Relaxed structures: BaMgAsF

In BaMgAsF, every F atom was replaced by Cl or Br. Each began in the structure of BaMgAsF, and the atoms and the lattice relaxed within its symmetry.

BaMgAsF (P4/nmm), relaxed in vdW-DF-cx (VASP):
{"group": "P4/nmm", "origin": 2, "cell": {"a": 4.38, "c": 9.466}, "sites": [["As", "2c", 0.25, 0.25, 0.1656], ["Ba", "2c", 0.25, 0.25, 0.6548], ["F", "2b", 0.25, 0.75, 0.5], ["Mg", "2a", 0.25, 0.75, 0]]}

BaMgAsF (P4/nmm), relaxed in TM (VASP):
{"group": "P4/nmm", "origin": 2, "cell": {"a": 4.378, "c": 9.415}, "sites": [["As", "2c", 0.25, 0.25, 0.164], ["Ba", "2c", 0.25, 0.25, 0.6561], ["F", "2b", 0.25, 0.75, 0.5], ["Mg", "2a", 0.25, 0.75, 0]]}

BaMgAsF (P4/nmm), relaxed in r2SCAN+SOC (our DFT code):
{"group": "P4/nmm", "origin": 2, "cell": {"a": 4.397, "c": 9.605}, "sites": [["As", "2c", 0.25, 0.25, 0.1599], ["Ba", "2c", 0.25, 0.25, 0.6541], ["F", "2b", 0.25, 0.75, 0.5], ["Mg", "2a", 0.25, 0.75, 0]]}

BaMgAsF (P4/nmm), relaxed in vdW-DF2 (SIESTA):
{"group": "P4/nmm", "origin": 2, "cell": {"a": 4.494, "c": 9.909}, "sites": [["As", "2c", 0.25, 0.25, 0.1602], ["Ba", "2c", 0.25, 0.25, 0.6539], ["F", "2b", 0.25, 0.75, 0.5], ["Mg", "2a", 0.25, 0.75, 0]]}

BaMgAsCl (P4/nmm), relaxed in r2SCAN (our DFT code):
{"group": "P4/nmm", "origin": 2, "cell": {"a": 4.636, "c": 10.307}, "sites": [["As", "2c", 0.25, 0.25, 0.1387], ["Ba", "2c", 0.25, 0.25, 0.6928], ["Cl", "2b", 0.25, 0.75, 0.5], ["Mg", "2a", 0.25, 0.75, 0]]}

BaMgAsCl (P4/nmm), relaxed in PBEsol (our DFT code):
{"group": "P4/nmm", "origin": 2, "cell": {"a": 4.589, "c": 10.115}, "sites": [["As", "2c", 0.25, 0.25, 0.1443], ["Ba", "2c", 0.25, 0.25, 0.6929], ["Cl", "2b", 0.25, 0.75, 0.5], ["Mg", "2a", 0.25, 0.75, 0]]}

BaMgAsCl (P4/nmm), relaxed in vdW-DF-cx (VASP):
{"group": "P4/nmm", "origin": 2, "cell": {"a": 4.602, "c": 10.116}, "sites": [["As", "2c", 0.25, 0.25, 0.1456], ["Ba", "2c", 0.25, 0.25, 0.6936], ["Cl", "2b", 0.25, 0.75, 0.5], ["Mg", "2a", 0.25, 0.75, 0]]}

BaMgAsCl (P4/nmm), relaxed in HSE06 (our DFT code):
{"group": "P4/nmm", "origin": 2, "cell": {"a": 4.634, "c": 10.309}, "sites": [["As", "2c", 0.25, 0.25, 0.1393], ["Ba", "2c", 0.25, 0.25, 0.6922], ["Cl", "2b", 0.25, 0.75, 0.5], ["Mg", "2a", 0.25, 0.75, 0]]}

BaMgAsBr (P4/nmm), relaxed in PBEsol (our DFT code):
{"group": "P4/nmm", "origin": 2, "cell": {"a": 4.718, "c": 10.172}, "sites": [["As", "2c", 0.25, 0.25, 0.1359], ["Ba", "2c", 0.25, 0.25, 0.7047], ["Br", "2b", 0.25, 0.75, 0.5], ["Mg", "2a", 0.25, 0.75, 0]]}

BaMgAsBr (P4/nmm), relaxed in vdW-DF-cx (VASP):
{"group": "P4/nmm", "origin": 2, "cell": {"a": 4.731, "c": 10.175}, "sites": [["As", "2c", 0.25, 0.25, 0.1375], ["Ba", "2c", 0.25, 0.25, 0.7054], ["Br", "2b", 0.25, 0.75, 0.5], ["Mg", "2a", 0.25, 0.75, 0]]}

BaMgAsBr (P4/nmm), relaxed in TM (VASP):
{"group": "P4/nmm", "origin": 2, "cell": {"a": 4.746, "c": 10.115}, "sites": [["As", "2c", 0.25, 0.25, 0.1337], ["Ba", "2c", 0.25, 0.25, 0.708], ["Br", "2b", 0.25, 0.75, 0.5], ["Mg", "2a", 0.25, 0.75, 0]]}

BaMgAsBr (P4/nmm), relaxed in r2SCAN+SOC (our DFT code):
{"group": "P4/nmm", "origin": 2, "cell": {"a": 4.769, "c": 10.38}, "sites": [["As", "2c", 0.25, 0.25, 0.1301], ["Ba", "2c", 0.25, 0.25, 0.7042], ["Br", "2b", 0.25, 0.75, 0.5], ["Mg", "2a", 0.25, 0.75, 0]]}

BaMgAsBr (P4/nmm), relaxed in HSE06 (our DFT code):
{"group": "P4/nmm", "origin": 2, "cell": {"a": 4.765, "c": 10.379}, "sites": [["As", "2c", 0.25, 0.25, 0.1308], ["Ba", "2c", 0.25, 0.25, 0.7037], ["Br", "2b", 0.25, 0.75, 0.5], ["Mg", "2a", 0.25, 0.75, 0]]}

BaMgAsBr (P4/nmm), relaxed in vdW-DF2 (SIESTA):
{"group": "P4/nmm", "origin": 2, "cell": {"a": 4.891, "c": 10.754}, "sites": [["As", "2c", 0.25, 0.25, 0.1314], ["Ba", "2c", 0.25, 0.25, 0.703], ["Br", "2b", 0.25, 0.75, 0.5], ["Mg", "2a", 0.25, 0.75, 0]]}
